Relaxed crystal structures

Ti3CrC (P4/mmm), relaxed in r2SCAN:
{"group": "P4/mmm", "cell": {"a": 3.054, "c": 15.022}, "sites": [["Ti", "1a", 0, 0, 0], ["Ti", "1b", 0, 0, 0.5], ["Ti", "2g", 0, 0, 0.2396], ["Ti", "2h", 0.5, 0.5, 0.3576], ["Cr", "2h", 0.5, 0.5, 0.1317], ["C", "1c", 0.5, 0.5, 0], ["C", "1d", 0.5, 0.5, 0.5]]}

Ti3CrC (Cmcm), relaxed in r2SCAN:
{"group": "Cmcm", "cell": {"a": 3.03, "b": 11.247, "c": 8.399}, "sites": [["Cr", "4c", 0, 0.255, 0.25], ["C", "4a", 0, 0, 0], ["Ti", "4c", 0, 0.968, 0.25], ["Ti", "8f", 0, 0.6277, 0.0315]]}

Ti3CrC (P4/nmm), relaxed in r2SCAN:
{"group": "P4/nmm", "origin": 2, "cell": {"a": 3.071, "c": 14.398}, "sites": [["Ti", "2c", 0.25, 0.25, 0.0706], ["C", "2c", 0.25, 0.25, 0.9227], ["Ti", "2c", 0.25, 0.25, 0.7766], ["Cr", "2c", 0.25, 0.25, 0.3284], ["Ti", "2c", 0.25, 0.25, 0.5698]]}

Ti3CrC (P4/mmm), relaxed in r2SCAN:
{"group": "P4/mmm", "cell": {"a": 3.058, "c": 7.307}, "sites": [["Ti", "1a", 0, 0, 0], ["C", "1c", 0.5, 0.5, 0], ["Ti", "2h", 0.5, 0.5, 0.2913], ["Cr", "1b", 0, 0, 0.5]]}

Ti3CrC (P21/m), relaxed in r2SCAN:
{"group": "P2_1/m", "cell": {"a": 5.986, "b": 3.045, "c": 15.347, "beta": 89.11}, "sites": [["Ti", "2e", 0.373, 0.75, 0.0742], ["Ti", "2e", 0.8892, 0.75, 0.0675], ["C", "2e", 0.1307, 0.25, 0.0696], ["Ti", "2e", 0.145, 0.25, 0.2081], ["Ti", "2e", 0.6269, 0.25, 0.2103], ["C", "2e", 0.3859, 0.75, 0.212], ["Ti", "2e", 0.3803, 0.75, 0.3492], ["Ti", "2e", 0.8815, 0.75, 0.3458], ["Cr", "2e", 0.1249, 0.25, 0.4547], ["Cr", "2e", 0.6283, 0.25, 0.4541]]}

Ti3CrC (P21/m), relaxed in r2SCAN:
{"group": "P2_1/m", "cell": {"a": 5.949, "b": 3.035, "c": 62.149, "beta": 88.92}, "sites": [["Ti", "2e", 0.3713, 0.75, 0.0185], ["Ti", "2e", 0.8849, 0.75, 0.0165], ["C", "2e", 0.1281, 0.25, 0.0175], ["Ti", "2e", 0.1413, 0.25, 0.0516], ["Ti", "2e", 0.6277, 0.25, 0.0535], ["C", "2e", 0.3845, 0.75, 0.0525], ["Ti", "2e", 0.3974, 0.75, 0.0866], ["Ti", "2e", 0.884, 0.75, 0.0886], ["C", "2e", 0.6407, 0.25, 0.0876], ["Ti", "2e", 0.1405, 0.25, 0.1236], ["Ti", "2e", 0.6539, 0.25, 0.1216], ["C", "2e", 0.8972, 0.75, 0.1226], ["Ti", "2e", 0.3971, 0.75, 0.1586], ["Ti", "2e", 0.9106, 0.75, 0.1567], ["C", "2e", 0.1537, 0.25, 0.1576], ["Ti", "2e", 0.1669, 0.25, 0.1917], ["Ti", "2e", 0.6531, 0.25, 0.1935], ["C", "2e", 0.4098, 0.75, 0.1927], ["Ti", "2e", 0.4247, 0.75, 0.2267], ["Ti", "2e", 0.9113, 0.75, 0.2287], ["C", "2e", 0.6673, 0.25, 0.2276], ["Ti", "2e", 0.1653, 0.25, 0.2628], ["Ti", "2e", 0.6795, 0.25, 0.2618], ["C", "2e", 0.9213, 0.75, 0.2628], ["Ti", "2e", 0.4171, 0.75, 0.2962], ["Ti", "2e", 0.9184, 0.75, 0.2968], ["Ti", "2e", 0.1693, 0.25, 0.3268], ["Ti", "2e", 0.6523, 0.25, 0.3271], ["Ti", "2e", 0.4022, 0.75, 0.3591], ["Ti", "2e", 0.9042, 0.75, 0.359], ["Ti", "2e", 0.1443, 0.25, 0.3903], ["Ti", "2e", 0.6489, 0.25, 0.3903], ["Cr", "2e", 0.3914, 0.75, 0.4171], ["Cr", "2e", 0.8913, 0.75, 0.4172], ["Cr", "2e", 0.1369, 0.25, 0.4402], ["Cr", "2e", 0.6367, 0.25, 0.4402], ["Cr", "2e", 0.382, 0.75, 0.4643], ["Cr", "2e", 0.882, 0.75, 0.4643], ["Cr", "2e", 0.1273, 0.25, 0.488], ["Cr", "2e", 0.6274, 0.25, 0.488]]}

Ti3CrC (P2/m), relaxed in r2SCAN:
{"group": "P2/m", "cell": {"a": 6.115, "b": 3.083, "c": 29.242, "beta": 89.32}, "sites": [["C", "1a", 0, 0, 0], ["C", "1d", 0.5, 0, 0], ["Ti", "2n", 0.252, 0.5, 0.0021], ["C", "2n", 0.2424, 0.5, 0.0745], ["Ti", "2m", 0.0084, 0, 0.0715], ["Ti", "2m", 0.4828, 0, 0.0732], ["C", "2m", 0.5065, 0, 0.1457], ["Ti", "2n", 0.2709, 0.5, 0.146], ["Ti", "2n", 0.7433, 0.5, 0.1461], ["C", "2n", 0.767, 0.5, 0.2182], ["Ti", "2m", 0.0002, 0, 0.2179], ["Ti", "2m", 0.5304, 0, 0.2174], ["Ti", "2n", 0.2619, 0.5, 0.2871], ["Ti", "2n", 0.7611, 0.5, 0.2899], ["Cr", "2m", 0.016, 0, 0.3396], ["Cr", "2m", 0.5015, 0, 0.34], ["Ti", "2n", 0.2559, 0.5, 0.3942], ["Ti", "2n", 0.756, 0.5, 0.3938], ["Cr", "2m", 0.0016, 0, 0.447], ["Cr", "2m", 0.5045, 0, 0.4469], ["Ti", "2n", 0.2502, 0.5, 0.4996]]}

Ti3CrC (C2/m), relaxed in r2SCAN:
{"group": "C2/m", "cell": {"a": 5.155, "b": 3.006, "c": 18.755, "beta": 93.33}, "sites": [["Ti", "4i", 0.0956, 0, 0.1821], ["Ti", "4i", 0.1564, 0, 0.4402], ["Ti", "4i", 0.2102, 0, 0.6902], ["Cr", "4i", 0.2284, 0, 0.944], ["C", "4i", 0.4427, 0, 0.2452]]}

Ti3CrC (Pm-3m), relaxed in r2SCAN:
{"group": "Pm-3m", "cell": {"a": 4.202}, "sites": [["Cr", "1a", 0, 0, 0], ["C", "1b", 0.5, 0.5, 0.5], ["Ti", "3c", 0, 0.5, 0.5]]}

Ti3CrC (P-4m2), relaxed in r2SCAN:
{"group": "P-4m2", "cell": {"a": 6.032, "c": 30.994}, "sites": [["C", "4j", 0.2501, 0, 0.9648], ["Ti", "4j", 0.2402, 0, 0.0329], ["Ti", "4k", 0.2404, 0.5, 0.0375], ["C", "4k", 0.2499, 0.5, 0.1056], ["Ti", "4j", 0.2597, 0, 0.8968], ["Ti", "4k", 0.2599, 0.5, 0.8922], ["C", "4k", 0.2496, 0.5, 0.8242], ["Ti", "4j", 0.2599, 0, 0.1783], ["Ti", "4k", 0.2599, 0.5, 0.1736], ["C", "4j", 0.2481, 0, 0.2464], ["Ti", "4j", 0.2434, 0, 0.7525], ["Ti", "4k", 0.2388, 0.5, 0.7557], ["Ti", "4j", 0.2472, 0, 0.3148], ["Ti", "4k", 0.2449, 0.5, 0.3134], ["Ti", "4j", 0.2546, 0, 0.625], ["Ti", "4k", 0.254, 0.5, 0.6249], ["Cr", "4j", 0.2506, 0, 0.4294], ["Cr", "4k", 0.2503, 0.5, 0.4297], ["Cr", "4j", 0.2497, 0, 0.5245], ["Cr", "4k", 0.2498, 0.5, 0.5245]]}

Ti3CrC (C2), relaxed in r2SCAN:
{"group": "C2", "cell": {"a": 8.501, "b": 8.479, "c": 31.276, "beta": 90.3}, "sites": [["C", "4c", 0.8757, 0.125, 0.0351], ["C", "4c", 0.1256, 0.8752, 0.0351], ["C", "4c", 0.8773, 0.3756, 0.105], ["C", "4c", 0.6272, 0.1251, 0.1052], ["C", "4c", 0.1285, 0.3747, 0.1754], ["C", "4c", 0.3778, 0.1252, 0.1757], ["C", "4c", 0.1258, 0.1187, 0.2441], ["C", "4c", 0.8655, 0.1203, 0.3118], ["Ti", "4c", 0.1213, 0.1213, 0.0325], ["Ti", "4c", 0.88, 0.8791, 0.0325], ["Ti", "4c", 0.8712, 0.371, 0.0375], ["Ti", "4c", 0.63, 0.129, 0.0376], ["Ti", "4c", 0.8727, 0.1293, 0.1026], ["Ti", "4c", 0.1316, 0.8711, 0.1026], ["Ti", "4c", 0.123, 0.3795, 0.1079], ["Ti", "4c", 0.3821, 0.1218, 0.108], ["Ti", "4c", 0.1321, 0.1283, 0.1776], ["Ti", "4c", 0.8743, 0.8709, 0.1764], ["Ti", "4c", 0.883, 0.3796, 0.1726], ["Ti", "4c", 0.6242, 0.1211, 0.1733], ["Ti", "4c", 0.8794, 0.121, 0.2456], ["Ti", "4c", 0.1239, 0.8715, 0.2452], ["Ti", "4c", 0.1251, 0.3671, 0.2432], ["Ti", "4c", 0.3739, 0.1269, 0.2442], ["Ti", "4c", 0.1173, 0.1208, 0.3117], ["Ti", "4c", 0.8777, 0.8688, 0.3123], ["Ti", "4c", 0.8747, 0.3721, 0.3129], ["Ti", "4c", 0.6155, 0.1203, 0.3102], ["Ti", "4c", 0.8742, 0.1206, 0.3784], ["Ti", "4c", 0.1217, 0.8691, 0.3774], ["Ti", "4c", 0.1208, 0.3721, 0.3776], ["Ti", "4c", 0.3752, 0.1213, 0.3751], ["Cr", "4c", 0.1246, 0.1208, 0.4298], ["Cr", "4c", 0.8738, 0.8698, 0.43], ["Cr", "4c", 0.8736, 0.3716, 0.4299], ["Cr", "4c", 0.6229, 0.1206, 0.4303], ["Cr", "4c", 0.8746, 0.1206, 0.4759], ["Cr", "4c", 0.1245, 0.8708, 0.4758], ["Cr", "4c", 0.1245, 0.3706, 0.4758], ["Cr", "4c", 0.3744, 0.1207, 0.4756]]}

Ti3CrC (P21/m), relaxed in r2SCAN:
{"group": "P2_1/m", "cell": {"a": 5.966, "b": 3.04, "c": 30.907, "beta": 88.92}, "sites": [["Ti", "2e", 0.3711, 0.75, 0.0369], ["Ti", "2e", 0.8859, 0.75, 0.0333], ["C", "2e", 0.1284, 0.25, 0.0351], ["Ti", "2e", 0.1428, 0.25, 0.1035], ["Ti", "2e", 0.6277, 0.25, 0.1069], ["C", "2e", 0.3849, 0.75, 0.1054], ["Ti", "2e", 0.4006, 0.75, 0.1736], ["Ti", "2e", 0.8857, 0.75, 0.1772], ["C", "2e", 0.6424, 0.25, 0.1753], ["Ti", "2e", 0.1404, 0.25, 0.2458], ["Ti", "2e", 0.6557, 0.25, 0.244], ["C", "2e", 0.8971, 0.75, 0.2457], ["Ti", "2e", 0.3922, 0.75, 0.3128], ["Ti", "2e", 0.8953, 0.75, 0.3142], ["Ti", "2e", 0.1408, 0.25, 0.3745], ["Ti", "2e", 0.6331, 0.25, 0.3749], ["Cr", "2e", 0.3819, 0.75, 0.4295], ["Cr", "2e", 0.8817, 0.75, 0.4292], ["Cr", "2e", 0.1273, 0.25, 0.4754], ["Cr", "2e", 0.6275, 0.25, 0.4754]]}

Ti3CrC (C2/m), relaxed in r2SCAN:
{"group": "C2/m", "cell": {"a": 9.859, "b": 3.064, "c": 36.884, "beta": 92.78}, "sites": [["Ti", "4i", 0.0056, 0, 0.2324], ["Ti", "4i", 0.0686, 0, 0.6247], ["Ti", "4i", 0.1414, 0, 0.4825], ["Ti", "4i", 0.1858, 0, 0.1219], ["Ti", "4i", 0.2144, 0, 0.3402], ["Ti", "4i", 0.2479, 0, 0.7314], ["Ti", "4i", 0.2803, 0, 0.1994], ["Ti", "4i", 0.3223, 0, 0.5886], ["Ti", "4i", 0.3635, 0, 0.0148], ["Ti", "4i", 0.3951, 0, 0.4463], ["Ti", "4i", 0.4583, 0, 0.0925], ["Ti", "4i", 0.4684, 0, 0.3041], ["Cr", "4i", 0.0688, 0, 0.0416], ["Cr", "4i", 0.1097, 0, 0.8508], ["Cr", "4i", 0.2468, 0, 0.9345], ["Cr", "4i", 0.4266, 0, 0.8273], ["C", "4i", 0.1588, 0, 0.6779], ["C", "4i", 0.2316, 0, 0.5355], ["C", "4i", 0.3044, 0, 0.3932], ["C", "4i", 0.3799, 0, 0.2513]]}
